Relaxed surfaces of InTa8Bi (I4mm)

Miller indices refer to the conventional cell with roughly a = 3.4 Å, c = 35.9 Å. A slab's termination, or an adsorbate's site, needn't be the most stable one. Unless it was free, the lattice is the bulk crystal's, which may come from another functional.

A (001) slab (1 Bi, 1 In and 8 Ta atoms), relaxed in r2SCAN+rVV10 with the first 4 atoms held:
10
Lattice="3.3422 0 0 0 3.3422 0 0 0 29.6878" pbc="T T F"
Ta 1.671 1.671 12.354
Ta 0 0 14.024
Ta 1.671 1.671 15.617
Ta 0 0 17.27
In 0 0 7.51
Ta 1.671 1.671 9.24
Ta 0 0 10.75
Ta 1.671 1.671 18.879
Ta 0 0 20.339
Bi 1.671 1.671 22.303

A (110) slab (5 Bi, 5 In and 40 Ta atoms), relaxed in r2SCAN+rVV10:
50
Lattice="4.7265 0 0 -2.3633 17.8644 0 0 0 24.3531" pbc="T T F"
Bi 0 14.049 6.416
In 2.363 0.216 7.324
Ta 2.364 12.76 7.388
Ta -0.001 2.05 7.546
Ta 0 11.287 7.523
Ta 2.362 3.496 7.589
Ta 0 5.011 7.633
Ta 0 8.159 7.64
Ta 2.363 9.794 7.607
Ta 2.363 6.688 7.665
Bi 2.363 14.803 9.5
Ta 0 13.077 9.634
In 0.001 0.032 9.741
Ta 2.364 1.837 9.761
Ta 2.363 11.533 9.833
Ta 0 3.363 9.872
Ta 2.363 4.983 9.91
Ta 0 6.634 9.914
Ta 2.363 8.269 9.924
Ta 0 9.9 9.904
In 2.364 0.044 12.177
Ta 0.001 1.755 12.177
Ta 2.364 3.26 12.177
Ta 0 4.911 12.177
Ta 2.363 6.632 12.177
Ta 0 8.298 12.177
Ta 2.363 10.018 12.177
Ta 0 11.652 12.177
Ta 2.364 13.169 12.177
Bi 0 14.828 12.177
Ta 2.363 4.983 14.443
Ta 0 6.634 14.439
Ta 2.363 8.269 14.429
Ta 0 9.9 14.449
Ta 0 3.363 14.482
Ta 2.363 11.533 14.52
In 0.001 0.032 14.612
Ta 2.364 1.837 14.592
Ta 0 13.077 14.719
Bi 2.363 14.803 14.853
Ta 0 5.011 16.72
Ta 2.363 6.688 16.688
Ta 0 8.159 16.713
Ta 2.363 9.794 16.746
Ta -0.001 2.05 16.807
Ta 2.362 3.496 16.764
Ta 0 11.287 16.831
In 2.363 0.216 17.029
Ta 2.364 12.76 16.965
Bi 0 14.049 17.937

A (310) slab (10 Bi, 10 In and 80 Ta atoms), relaxed in r2SCAN+rVV10:
100
Lattice="10.5688 0 0 5.2844 17.8644 0 0 0 24.412" pbc="T T F"
Bi 10.873 3.383 6.986
Ta 5.012 5.482 7.394
In 0.141 0.066 7.648
Bi 7.402 3.723 7.596
Ta 10.419 6.481 7.625
Ta 5.072 8.204 7.682
Ta 10.436 9.615 7.725
Ta 10.425 12.811 7.696
Ta 5.189 14.487 7.72
Ta 10.487 15.873 7.749
In 12.981 17.294 7.675
Ta 5.15 11.283 7.781
Ta 2.179 5.067 8.347
Ta 7.291 6.569 8.492
Ta 12.612 8.003 8.509
Ta 7.343 9.678 8.535
Ta 12.602 11.226 8.528
Ta 7.32 12.91 8.534
Ta 12.633 14.366 8.458
Ta 7.43 15.888 8.452
Bi 4.326 3.16 9.097
Ta 9.457 4.774 9.397
In 4.11 0.009 9.538
Ta 9.513 7.988 9.634
Ta 9.501 11.236 9.638
Ta 4.223 12.896 9.648
Ta 14.757 16.075 9.623
Ta 4.217 6.444 9.667
Ta 4.189 9.633 9.689
Ta 9.488 14.431 9.662
Ta 11.656 16.093 10.315
Bi 1.091 3.065 10.449
Ta 6.354 4.811 10.464
Ta 11.609 6.276 10.589
Ta 11.624 9.604 10.61
Ta 6.346 11.241 10.619
Ta 11.633 12.871 10.624
Ta 6.339 14.532 10.623
In 6.414 17.78 10.621
Ta 6.34 7.985 10.664
Bi 8.412 3.043 11.612
Ta 3.194 4.717 11.657
Ta 8.431 6.277 11.655
Ta 3.137 7.904 11.719
Ta 8.45 9.616 11.678
Ta 13.718 11.235 11.7
Ta 8.453 12.922 11.71
Ta 13.675 14.544 11.698
Ta 8.489 16.014 11.723
In 13.638 17.773 11.811
In 10.671 17.772 12.603
Ta 10.602 7.904 12.693
Ta 5.29 9.616 12.734
Ta 10.591 11.235 12.712
Ta 5.287 12.922 12.702
Ta 10.634 14.544 12.714
Ta 5.251 16.014 12.691
Bi 5.327 3.042 12.799
Ta 10.545 4.717 12.754
Ta 5.308 6.277 12.756
Ta 7.399 7.985 13.747
Ta 2.13 6.276 13.822
Ta 12.684 9.604 13.801
Ta 7.393 11.24 13.793
Ta 12.676 12.871 13.788
Ta 7.4 14.531 13.79
In 7.325 17.78 13.792
Ta 7.385 4.811 13.947
Bi 2.079 3.065 13.961
Ta 12.654 16.092 14.097
Ta 9.522 6.444 14.743
Ta 9.551 9.633 14.722
Ta 4.226 7.988 14.777
Ta 4.238 11.235 14.774
Ta 9.517 12.895 14.764
Ta 14.82 14.431 14.751
Ta 9.551 16.073 14.79
In 9.631 0.008 14.877
Ta 4.282 4.773 15.014
Bi 9.413 3.16 15.313
Ta 6.447 6.568 15.919
Ta 11.696 8.002 15.902
Ta 6.397 9.677 15.878
Ta 11.707 11.225 15.884
Ta 6.42 12.909 15.878
Ta 11.677 14.365 15.955
Ta 6.311 15.886 15.961
Ta 11.559 5.067 16.065
Ta 8.59 11.283 16.631
Ta 8.668 8.204 16.729
Ta 3.303 9.614 16.687
Ta 13.884 12.81 16.718
Ta 8.552 14.484 16.694
Ta 13.822 15.871 16.665
In 11.328 17.294 16.735
In 3.029 0.066 16.765
Bi 6.337 3.722 16.816
Ta 3.32 6.481 16.786
Ta 8.727 5.482 17.016
Bi 2.866 3.384 17.426

A (114) slab (5 Bi, 5 In and 40 Ta atoms), relaxed in r2SCAN+rVV10 with the first 20 atoms held:
50
Lattice="4.7265 0 0 2.3633 18.479 0 0 0 27.821" pbc="T T F"
Ta 4.727 7.326 11.824
In 2.363 17.305 12.019
Ta 2.363 8.924 12.246
Ta 2.363 0.573 12.482
Ta 4.727 10.471 12.656
Ta 4.727 2.018 12.864
Ta 2.363 11.903 13.034
Ta 2.363 3.567 13.274
Bi 4.727 13.727 13.517
Ta 4.727 5.182 13.701
Ta 2.363 6.722 14.108
In 4.727 16.701 14.304
Ta 4.727 8.32 14.531
Ta 2.363 18.448 14.766
Ta 2.363 9.867 14.94
Ta 2.363 1.414 15.148
Ta 4.727 11.298 15.319
Ta 4.727 2.963 15.558
Bi 2.363 13.122 15.802
Ta 2.363 4.577 15.985
In 4.727 0.376 7.387
Ta 2.363 2.016 8.004
Ta 4.727 3.366 8.445
Ta 2.363 4.833 8.839
Ta 4.727 6.431 9.262
Ta 2.363 7.878 9.641
In 4.727 18.061 9.69
Ta 4.727 9.493 10.068
Ta 4.727 1.24 10.192
Ta 2.363 10.987 10.405
Bi 2.363 14.016 10.397
Ta 2.363 2.677 10.627
Ta 4.727 12.46 10.831
Ta 4.727 4.221 11.061
Ta 2.363 5.795 11.464
Ta 4.727 6.098 16.335
Ta 2.363 7.654 16.738
In 2.363 16.196 16.661
Ta 4.727 17.962 17.011
Ta 4.727 9.207 17.216
Ta 4.727 0.882 17.362
Ta 2.363 2.372 17.731
Ta 2.363 10.636 17.761
Ta 4.727 4.003 18.148
Bi 4.727 12.279 18.296
Ta 2.363 5.419 18.554
Ta 4.727 6.988 18.969
Ta 2.363 8.394 19.395
Ta 4.727 9.79 19.896
Bi 2.363 10.674 21.211

A (114) slab (8 Bi, 8 In and 64 Ta atoms), relaxed in r2SCAN+rVV10 with the first 18 atoms held:
80
Lattice="4.7265 0 0 2.3633 18.479 0 0 0 34.675" pbc="T T F"
Ta 4.727 11.298 15.319
Ta 4.727 2.963 15.558
Bi 2.363 13.122 15.802
Ta 2.363 4.577 15.985
Ta 4.727 6.117 16.393
In 2.363 16.096 16.589
Ta 2.363 7.715 16.816
Ta 4.727 17.843 17.051
Ta 4.727 9.262 17.225
Ta 4.727 0.809 17.433
Ta 2.363 10.694 17.604
Ta 2.363 2.359 17.843
Bi 4.727 12.518 18.086
Ta 4.727 3.973 18.27
Ta 2.363 5.513 18.678
In 4.727 15.492 18.873
Ta 4.727 7.111 19.1
Ta 2.363 17.239 19.335
In 4.727 0.366 7.365
Ta 2.363 1.989 8.037
Ta 4.727 3.342 8.488
Ta 2.363 4.794 8.904
Ta 4.727 6.386 9.342
Ta 2.363 7.783 9.688
In 4.727 18.013 9.683
Ta 4.727 9.38 10.077
Bi 2.363 13.836 10.101
Ta 4.727 1.192 10.185
Ta 2.363 10.85 10.37
Ta 2.363 2.628 10.672
Ta 4.727 12.31 10.668
Ta 4.727 4.166 11.117
Ta 2.363 5.735 11.556
Ta 4.727 7.29 11.947
In 2.363 17.259 11.959
Ta 2.363 8.86 12.313
Ta 2.363 0.474 12.492
Ta 4.727 10.436 12.665
Ta 4.727 1.951 12.873
Ta 2.363 11.974 12.891
Ta 2.363 3.514 13.337
Bi 4.727 13.695 13.267
Ta 4.727 5.149 13.754
Ta 2.363 6.718 14.167
In 4.727 16.612 14.324
Ta 4.727 8.346 14.569
Ta 2.363 18.39 14.742
Ta 2.363 9.908 14.938
Ta 2.363 1.373 15.146
Ta 2.363 8.686 19.571
Ta 2.363 0.168 19.689
Ta 4.727 10.113 19.976
Ta 4.727 1.727 20.067
Ta 2.363 3.359 20.49
Bi 2.363 11.824 20.47
Ta 4.727 4.921 20.906
In 2.363 14.846 21.156
Ta 2.363 6.519 21.392
Ta 4.727 16.573 21.658
Ta 4.727 8.068 21.889
Ta 2.363 18.075 21.939
Ta 2.363 1.142 22.308
Ta 2.363 9.49 22.388
Ta 4.727 2.719 22.691
Bi 4.727 11.145 22.941
Ta 2.363 4.247 23.108
In 4.727 14.318 23.524
Ta 4.727 5.777 23.579
Ta 2.363 16.149 23.821
Ta 2.363 7.29 24.141
Ta 4.727 17.556 24.191
Ta 4.727 0.529 24.533
Ta 4.727 8.678 24.785
Ta 2.363 2.122 24.93
Ta 4.727 3.483 25.326
Bi 2.363 10.28 25.438
Ta 2.363 4.999 25.808
Ta 4.727 6.366 26.289
Ta 2.363 7.713 26.867
Bi 4.727 8.532 28.237

A (3 1 10) slab (11 Bi, 11 In and 88 Ta atoms), relaxed in r2SCAN+rVV10 with the first 48 atoms held:
110
Lattice="10.5688 0 0 0 18.6296 0 0 0 28.1816" pbc="T T F"
Ta 0 9.178 11.75
Ta 7.398 12.59 11.843
Ta 4.228 16.028 11.928
In 1.057 0.864 12.005
Bi 8.455 4.114 12.146
Ta 5.284 7.643 12.204
Ta 2.114 11.063 12.294
Ta 9.512 14.491 12.382
Ta 6.341 17.761 12.517
Ta 0 6.224 12.624
Ta 7.398 9.478 12.763
Ta 4.228 12.89 12.856
Ta 1.057 16.328 12.941
In 8.455 1.164 13.018
Bi 5.284 4.414 13.159
Ta 2.114 7.943 13.217
Ta 9.512 11.363 13.308
Ta 6.341 14.791 13.396
Ta 3.171 18.061 13.531
Ta 7.398 6.523 13.637
Ta 4.228 9.778 13.777
Ta 1.057 13.19 13.87
In 5.284 1.464 14.032
Ta 8.455 16.628 13.955
Bi 2.114 4.714 14.172
Ta 9.512 8.243 14.231
Ta 6.341 11.662 14.321
Ta 3.171 15.091 14.409
Ta 0 18.361 14.544
Ta 4.228 6.823 14.651
Ta 1.057 10.077 14.79
Ta 8.455 13.49 14.883
In 2.114 1.764 15.045
Ta 5.284 16.927 14.968
Bi 9.512 5.014 15.186
Ta 6.341 8.543 15.244
Ta 3.171 11.962 15.335
Ta 0 15.391 15.423
Ta 7.398 0.031 15.558
Ta 1.057 7.123 15.664
Ta 8.455 10.377 15.804
Ta 5.284 13.789 15.897
Ta 2.114 17.227 15.982
In 9.512 2.064 16.059
Bi 6.341 5.314 16.199
Ta 3.171 8.842 16.258
Ta 0 12.262 16.348
Ta 7.398 15.69 16.436
In 3.834 16.709 6.851
Ta 1.082 16.167 7.811
Ta 6.193 14.692 8.11
Ta 8.436 16.269 8.467
Ta 0.895 13.263 8.583
Ta 6.218 11.749 9.041
Ta 3.128 14.876 8.957
In 10.403 18.471 9.012
Ta 8.398 13.513 9.365
Ta 5.205 16.808 9.387
Ta 0.942 10.244 9.497
Ta 3.105 11.969 9.84
In 7.386 0.054 9.905
Ta 6.278 8.655 9.924
Ta 10.539 15.4 10.022
Bi 4.272 3.691 10.125
Ta 2.201 17.181 10.24
Ta 1.032 7.149 10.314
Ta 8.388 10.487 10.278
Bi 0.816 4.213 10.404
Ta 5.305 13.844 10.462
Ta 6.34 5.756 10.663
Ta 3.114 8.913 10.735
In 4.235 0.602 10.941
Ta -0.001 12.299 10.904
Ta 7.383 15.694 10.905
Ta 8.404 7.386 11.168
Ta 5.293 10.741 11.332
Ta 2.108 14.147 11.427
Ta 3.119 5.95 11.562
Ta 9.465 17.464 11.609
Ta 5.29 10.74 16.746
Ta 4.178 0.247 16.758
Ta 8.454 7.376 16.763
Ta 2.11 14.13 16.843
In 6.25 2.309 16.872
Ta 9.607 17.517 17.027
Ta 10.568 9.191 17.303
Ta 7.424 12.591 17.255
Ta 1.222 0.518 17.468
Bi 3.141 5.822 17.45
Ta 4.293 15.987 17.456
Ta 2.117 11.063 17.724
In 3.275 2.769 17.761
Ta 6.406 17.702 17.833
Ta 5.255 7.808 17.863
Ta 9.586 14.42 17.923
Ta 7.416 9.567 18.215
Ta 4.277 12.982 18.347
Ta 1.161 16.228 18.276
Bi 10.519 6.192 18.551
Ta 6.479 14.668 18.689
Ta 2.078 8.196 18.913
Ta 9.533 11.463 18.865
Ta 1.191 13.188 19.15
Ta 4.334 10.085 19.239
Bi 7.377 6.676 19.611
Ta 6.524 11.831 19.622
Ta 9.565 8.807 19.775
Ta 1.233 10.388 20.119
Ta 6.498 9.246 20.625
Bi 3.946 7.864 21.073

A (105) slab (4 Bi, 4 In and 32 Ta atoms), relaxed in r2SCAN+rVV10 with the first 22 atoms held:
40
Lattice="3.3422 0 0 -1.6711 19.7218 0 0 0 30.196" pbc="T T F"
Ta 1.671 3.767 11.79
Ta 0 8.928 12.358
Ta 0 1.608 12.624
Bi 1.671 14.136 12.949
Ta 1.671 6.723 13.172
Ta 0 19.268 13.505
Ta 0 11.719 13.664
Ta 0 4.572 14.011
In 1.671 16.923 14.253
Ta 1.671 9.67 14.55
Ta 1.671 2.352 14.817
Ta 0 7.512 15.386
Ta 0 0.192 15.652
Bi 1.671 12.72 15.977
Ta 1.671 5.307 16.199
Ta 0 17.852 16.532
Ta 0 10.303 16.691
Ta 0 3.156 17.038
In 1.671 15.507 17.28
Ta 1.671 8.254 17.578
Ta 1.671 0.936 17.844
Ta 0 6.096 18.413
Ta 1.671 2.381 7.751
In 0 0.06 8.059
Ta 1.671 5.192 8.961
Ta 0 3.087 9.659
Ta 1.671 0.932 10.345
Ta 1.671 8.025 10.329
Ta 0 5.98 11.011
In 1.671 18.416 11.247
Ta 1.671 10.953 11.697
Ta 1.671 18.636 18.497
Bi 1.671 11.146 19.107
Ta 1.671 3.858 19.169
Ta 0 1.797 19.886
Ta 0 8.809 19.89
Ta 1.671 6.626 20.601
Ta 0 4.404 21.299
Bi 1.671 9.122 22.472
Ta 0 6.657 22.714

A (112) slab (5 Bi, 5 In and 40 Ta atoms), relaxed in r2SCAN+rVV10 with the first 18 atoms held:
50
Lattice="4.7265 0 0 0 18.02 0 0 0 26.2108" pbc="T T F"
Ta 2.363 9.461 11.081
Ta 0 11.048 11.291
Ta 2.363 12.516 11.485
Bi 0 14.386 11.732
In 0 17.436 12.136
Ta 2.363 1.208 12.373
Ta 0 2.69 12.569
Ta 2.363 4.278 12.779
Ta 0 5.934 12.998
Ta 2.363 7.513 13.207
Ta 0 9.151 13.424
Ta 2.363 10.738 13.633
Ta 0 12.206 13.828
Bi 2.363 14.076 14.075
In 2.363 17.126 14.479
Ta 0 0.898 14.716
Ta 2.363 2.38 14.912
Ta 0 3.968 15.122
In 0 0.304 7.372
Ta 2.363 2.028 7.79
Ta 0 3.443 8.03
Ta 2.363 4.948 8.242
Ta 0 6.604 8.474
Ta 2.363 8.088 8.637
Bi 2.363 14.257 8.577
Ta 0 9.739 8.856
Ta 2.363 11.27 8.996
Ta 0 12.786 9.226
In 2.363 17.763 9.721
Ta 0 1.544 10.013
Ta 2.363 3.043 10.273
Ta 0 4.637 10.507
Ta 2.363 6.261 10.705
Ta 0 7.845 10.907
Ta 2.363 5.587 15.29
Ta 0 7.168 15.486
Ta 2.363 8.771 15.691
Ta 0 10.373 15.96
Ta 2.363 11.884 16.333
Bi 0 13.634 16.687
In 0 16.866 16.81
Ta 2.363 0.703 16.992
Ta 0 2.13 17.174
Ta 2.363 3.655 17.353
Ta 0 5.326 17.556
Ta 2.363 6.777 17.74
Ta 0 8.398 17.975
Ta 2.363 9.855 18.222
Ta 0 11.314 18.526
Bi 2.363 12.372 19.71

A (111) slab (9 Bi, 9 In and 72 Ta atoms), relaxed in r2SCAN+rVV10 with the first 32 atoms held:
90
Lattice="4.7265 0 0 -2.3633 35.8068 0 0 0 25.3085" pbc="T T F"
Bi 0 14.636 10.784
In 0 17.706 10.987
Ta 2.363 19.509 11.106
Ta 0 21 11.205
Ta 2.363 22.599 11.311
Ta 0 24.266 11.421
Ta 2.363 25.855 11.526
Ta 0 27.504 11.635
Ta 2.363 29.101 11.741
Ta 0 30.579 11.839
Bi 2.363 32.461 11.963
In 2.363 35.531 12.166
Ta 2.363 1.528 12.285
Ta 0 3.019 12.384
Ta 2.363 4.618 12.49
Ta 0 6.284 12.6
Ta 2.363 7.874 12.705
Ta 0 9.523 12.814
Ta 2.363 11.12 12.92
Ta 0 12.597 13.018
Bi 2.363 14.48 13.142
In 2.363 17.55 13.345
Ta 0 19.353 13.465
Ta 2.363 20.844 13.563
Ta 0 22.443 13.669
Ta 2.363 24.11 13.779
Ta 0 25.699 13.884
Ta 2.363 27.348 13.993
Ta 0 28.945 14.099
Ta 2.363 30.423 14.197
Bi 0 32.305 14.321
In 0 35.375 14.524
In 0 0.289 7.364
Bi 2.363 14.268 7.581
Ta 2.363 2.038 7.663
Ta 0 3.47 7.806
Ta 2.363 4.986 7.916
Ta 0 6.648 8.044
Ta 2.363 8.147 8.126
Ta 0 9.804 8.233
Ta 2.363 11.321 8.256
Ta 0 12.856 8.375
In 2.363 17.918 8.614
Ta 0 19.772 8.836
Bi 0 32.123 8.832
Ta 2.363 21.211 8.949
Ta 0 22.743 9.077
Ta 2.363 24.445 9.197
Ta 0 25.956 9.274
Ta 2.363 27.632 9.407
Ta 0 29.166 9.435
Ta 2.363 30.701 9.578
In 0 35.694 9.736
Ta 0 1.707 9.916
Ta 2.363 3.22 10.071
Ta 0 4.825 10.197
Ta 2.363 6.453 10.292
Ta 0 8.046 10.395
Ta 2.363 9.659 10.492
Ta 2.363 12.82 10.535
Ta 0 11.268 10.591
Ta 0 1.347 14.717
Ta 2.363 2.879 14.696
Ta 0 4.478 14.791
Ta 2.363 6.099 14.891
Ta 0 7.686 14.994
Ta 2.363 9.292 15.103
Ta 0 10.904 15.264
Ta 2.363 12.432 15.533
In 0 17.451 15.701
Ta 2.363 19.314 15.746
Bi 0 14.207 15.781
Ta 0 20.755 15.834
Ta 2.363 22.29 15.901
Ta 0 23.997 16.007
Ta 2.363 25.502 16.13
Ta 0 27.184 16.221
Ta 2.363 28.704 16.396
Ta 0 30.249 16.451
Ta 2.363 1.351 16.891
In 2.363 35.208 16.914
Ta 0 2.808 17
Ta 2.363 4.313 17.075
Ta 0 5.972 17.171
Ta 2.363 7.434 17.274
Ta 0 9.064 17.407
Bi 2.363 31.582 17.357
Ta 2.363 10.533 17.561
Ta 0 12.011 17.762
Bi 2.363 13.141 18.879

A (113) slab (9 Bi, 9 In and 72 Ta atoms), relaxed in r2SCAN+rVV10 with the first 40 atoms held:
90
Lattice="4.7265 0 0 2.3633 36.4253 0 0 0 27.0506" pbc="T T F"
Ta 4.727 19.331 11.279
Ta 4.727 7.587 11.358
Bi 2.363 32.523 11.487
Ta 2.363 20.797 11.57
Ta 2.363 9.208 11.679
Ta 4.727 22.369 11.882
Ta 4.727 10.778 11.991
In 2.363 35.541 12.086
Ta 2.363 24.007 12.207
Ta 2.363 12.23 12.279
Ta 2.363 0.888 12.438
Ta 4.727 25.569 12.517
Bi 4.727 14.081 12.646
Ta 4.727 2.354 12.729
Ta 2.363 27.191 12.838
Ta 2.363 3.926 13.041
Ta 4.727 28.76 13.15
In 4.727 17.098 13.245
Ta 4.727 5.564 13.366
Ta 2.363 30.213 13.438
Ta 2.363 18.871 13.597
Ta 2.363 7.127 13.676
Bi 4.727 32.063 13.805
Ta 4.727 20.337 13.888
Ta 4.727 8.748 13.997
Ta 2.363 21.909 14.2
Ta 2.363 10.318 14.309
In 4.727 35.081 14.404
Ta 4.727 23.547 14.525
Ta 4.727 11.77 14.597
Ta 4.727 0.428 14.756
Ta 2.363 25.109 14.835
Ta 2.363 1.894 15.047
Bi 2.363 13.621 14.964
Ta 4.727 26.731 15.157
Ta 4.727 3.466 15.359
Ta 2.363 28.3 15.468
In 2.363 16.638 15.563
Ta 2.363 5.104 15.684
Ta 4.727 29.753 15.756
In 4.727 0.376 7.368
Ta 2.363 2.054 7.874
Ta 4.726 3.427 8.233
Ta 2.363 4.912 8.535
In 4.727 18.238 8.559
Ta 4.726 6.53 8.859
Ta 2.363 19.936 9.024
Ta 2.363 8.001 9.147
Ta 4.727 21.325 9.368
Ta 4.726 9.638 9.468
Bi 2.362 14.161 9.497
Ta 2.363 11.148 9.714
Ta 2.363 22.824 9.683
In 4.726 36.154 9.71
Ta 4.725 12.648 10.045
Ta 4.726 24.496 10.023
Ta 4.726 1.409 10.111
Ta 2.363 25.967 10.295
Ta 2.363 2.869 10.453
Ta 4.726 27.647 10.643
Ta 4.726 4.439 10.792
In 2.363 17.572 10.85
Ta 2.363 29.187 10.913
Ta 2.363 6.035 11.094
Ta 4.726 30.632 11.131
Ta 4.727 18.516 15.847
Ta 4.727 6.645 15.936
Ta 2.363 19.943 16.125
Ta 2.363 8.221 16.241
Ta 4.727 21.452 16.392
Bi 2.363 31.503 16.352
Ta 4.727 9.803 16.62
Ta 2.363 23.124 16.715
In 2.364 34.684 16.718
Ta 2.364 0.087 17.017
Ta 4.727 24.6 17.033
Ta 2.363 11.264 17.076
Ta 4.726 1.505 17.289
Ta 2.363 26.22 17.35
Bi 4.727 12.939 17.511
Ta 2.363 3.01 17.568
Ta 4.727 27.668 17.704
Ta 4.727 4.666 17.878
Ta 2.363 29.139 18.046
Ta 2.364 6.105 18.192
Ta 4.727 7.697 18.51
Ta 2.363 9.127 18.845
Ta 4.727 10.551 19.258
Bi 4.727 30.149 19.255
Bi 2.363 11.517 20.516

A (103) slab (4 Bi, 4 In and 32 Ta atoms), relaxed in r2SCAN+rVV10 with the first 18 atoms held:
40
Lattice="3.3422 0 0 -1.6711 18.5545 0 0 0 29.16" pbc="T T F"
In 1.671 17.686 11.789
Ta 0 12.456 12.056
Ta 1.671 7.447 12.386
Ta 0 2.311 12.681
Ta 1.671 10.579 13.265
Ta 0 5.462 13.565
Ta 1.671 0.42 13.886
Bi 1.671 13.821 14.175
Ta 0 8.587 14.442
Ta 1.671 3.402 14.723
In 1.671 16.783 15.006
Ta 0 11.553 15.274
Ta 1.671 6.544 15.604
Ta 0 1.408 15.899
Ta 1.671 9.676 16.483
Ta 0 4.559 16.783
Ta 0 18.072 17.104
Bi 1.671 12.918 17.393
Ta 1.671 2.146 7.856
Ta 1.671 5.191 8.499
In 1.671 18.422 8.545
Ta 1.671 8.219 9.362
Ta 0 3.268 9.556
Ta 1.671 11.379 10.243
Ta 0 6.333 10.387
Bi 1.67 14.405 10.365
Ta 1.671 1.247 10.585
Ta 0 9.444 11.206
Ta 1.671 4.32 11.563
Ta 0 7.671 17.608
Ta 1.671 2.535 17.921
In 1.671 15.889 18.009
Ta -0.001 10.7 18.589
Ta 1.672 5.629 18.766
Ta 0.001 0.649 18.9
Ta 1.671 8.648 19.664
Ta 0 3.716 19.794
Ta 0.002 6.591 20.741
Bi 1.669 11.458 21.074
Ta -0.002 9.061 21.732

A (103) slab (6 Bi, 6 In and 48 Ta atoms), relaxed in r2SCAN+rVV10 with the first 18 atoms held:
60
Lattice="3.3422 0 0 -1.6711 18.5545 0 0 0 35.5957" pbc="T T F"
In 1.671 16.783 15.006
Ta 0 11.553 15.274
Ta 1.671 6.544 15.604
Ta 0 1.408 15.899
Ta 1.671 9.676 16.483
Ta 0 4.559 16.783
Ta 0 18.072 17.104
Bi 1.671 12.918 17.393
Ta 0 7.684 17.66
Ta 1.671 2.499 17.94
In 1.671 15.88 18.224
Ta 0 10.65 18.492
Ta 1.671 5.641 18.822
Ta 0 0.505 19.116
Ta 1.671 8.773 19.701
Ta 0 3.656 20.001
Ta 0 17.169 20.321
Bi 1.671 12.015 20.611
Ta 1.671 2.038 7.99
Ta 1.671 5.055 8.611
In 1.671 18.297 8.631
Ta 1.671 8.165 9.438
Ta 0 3.149 9.69
Ta 1.671 11.37 10.208
Bi 1.671 14.473 10.165
Ta 0 6.274 10.457
Ta 1.671 1.066 10.714
Ta 0 9.46 11.225
Ta 1.671 4.272 11.651
In 1.671 17.336 11.751
Ta 0 12.617 11.908
Ta 1.671 7.455 12.419
Ta 0 2.248 12.753
Ta 1.671 10.626 13.238
Ta 0 5.434 13.652
Ta 1.671 0.328 13.779
Bi 1.671 13.801 14.044
Ta 0 8.6 14.452
Ta 1.671 3.367 14.763
Ta 0 6.815 20.88
Ta 1.671 1.582 21.107
In 1.671 14.985 21.368
Ta 0 9.786 21.817
Ta 1.671 4.763 21.958
Ta 1.671 18.129 22.324
Ta 1.671 7.89 22.999
Ta 0 2.712 23.127
Ta 0 16.165 23.585
Ta 0 5.829 24.021
Bi 1.671 10.93 24.103
Ta 1.671 0.684 24.308
In 1.671 13.957 24.397
Ta 1.671 3.748 25.111
Ta 0 8.742 25.19
Ta 1.671 17.358 25.325
Ta 1.671 6.668 26.147
Ta 0 1.844 26.203
Ta 0.001 4.564 27.162
Bi 1.671 9.39 27.71
Ta 0 6.971 28.244

A (111) slab (9 Bi, 9 In and 72 Ta atoms), relaxed in r2SCAN+rVV10 with the first 33 atoms held:
90
Lattice="4.7265 0 0 -2.3633 35.8068 0 0 0 25.3922" pbc="T T F"
In 2.363 17.862 10.868
Ta 0 19.665 10.987
Ta 2.363 21.156 11.086
Ta 0 22.755 11.192
Ta 2.363 24.422 11.302
Ta 0 26.011 11.407
Ta 2.363 27.66 11.516
Ta 0 29.257 11.622
Ta 2.363 30.735 11.719
Bi 0 32.617 11.844
In 0 35.687 12.047
Ta 0 1.683 12.166
Ta 2.363 3.175 12.265
Ta 0 4.774 12.371
Ta 2.363 6.44 12.481
Ta 0 8.03 12.586
Ta 2.363 9.679 12.695
Ta 0 11.276 12.801
Ta 2.363 12.753 12.898
Bi 0 14.636 13.023
In 0 17.706 13.226
Ta 2.363 19.509 13.345
Ta 0 21 13.444
Ta 2.363 22.599 13.55
Ta 0 24.266 13.66
Ta 2.363 25.855 13.765
Ta 0 27.504 13.874
Ta 2.363 29.101 13.98
Ta 0 30.579 14.077
Bi 2.363 32.461 14.202
In 2.363 35.531 14.405
Ta 2.363 1.528 14.524
Ta 0 3.019 14.623
Bi 0 14.26 7.308
Ta 0 2.157 7.723
Ta 2.363 3.663 7.671
Ta 0 5.117 7.787
Ta 2.363 6.767 7.919
Ta 0 8.255 8.011
Ta 2.363 9.886 8.087
Ta 0 11.389 8.131
Ta 2.363 12.878 8.141
In 0 18.127 8.467
Ta 2.363 19.926 8.709
Bi 2.363 32.268 8.715
Ta 0 21.368 8.829
Ta 2.363 22.906 8.958
Ta 0 24.609 9.075
Ta 2.363 26.108 9.151
Ta 0 27.786 9.283
Ta 2.363 29.314 9.313
Ta 0 30.852 9.459
Ta 2.363 1.807 9.652
In 2.363 35.778 9.718
Ta 0 3.382 10.003
Ta 2.363 4.975 10.094
Ta 0 6.582 10.184
Ta 2.363 8.183 10.283
Ta 0 9.784 10.387
Ta 0 12.956 10.4
Bi 2.363 14.733 10.424
Ta 2.363 11.404 10.452
Ta 2.363 4.633 14.692
Ta 0 6.262 14.797
Ta 2.363 7.86 14.89
Ta 0 9.458 15.006
Ta 2.363 11.067 15.144
Ta 0 12.603 15.428
Bi 2.363 14.336 15.551
Ta 0 19.456 15.655
Ta 2.363 20.91 15.722
In 2.363 17.783 15.828
Ta 0 22.454 15.782
Ta 2.363 24.161 15.895
Ta 0 25.661 16.009
Ta 2.363 27.338 16.104
Ta 0 28.86 16.278
Ta 2.363 30.402 16.332
Ta 0 1.492 16.805
In 0 35.409 16.771
Ta 2.363 2.947 16.883
In 0 16.315 16.909
Ta 0 4.466 16.975
Ta 2.363 6.148 17.049
Ta 0 7.615 17.166
Bi 0 31.726 17.245
Ta 2.363 9.269 17.299
Ta 0 10.749 17.455
Ta 2.363 12.217 17.625
Bi 0 13.53 18.646
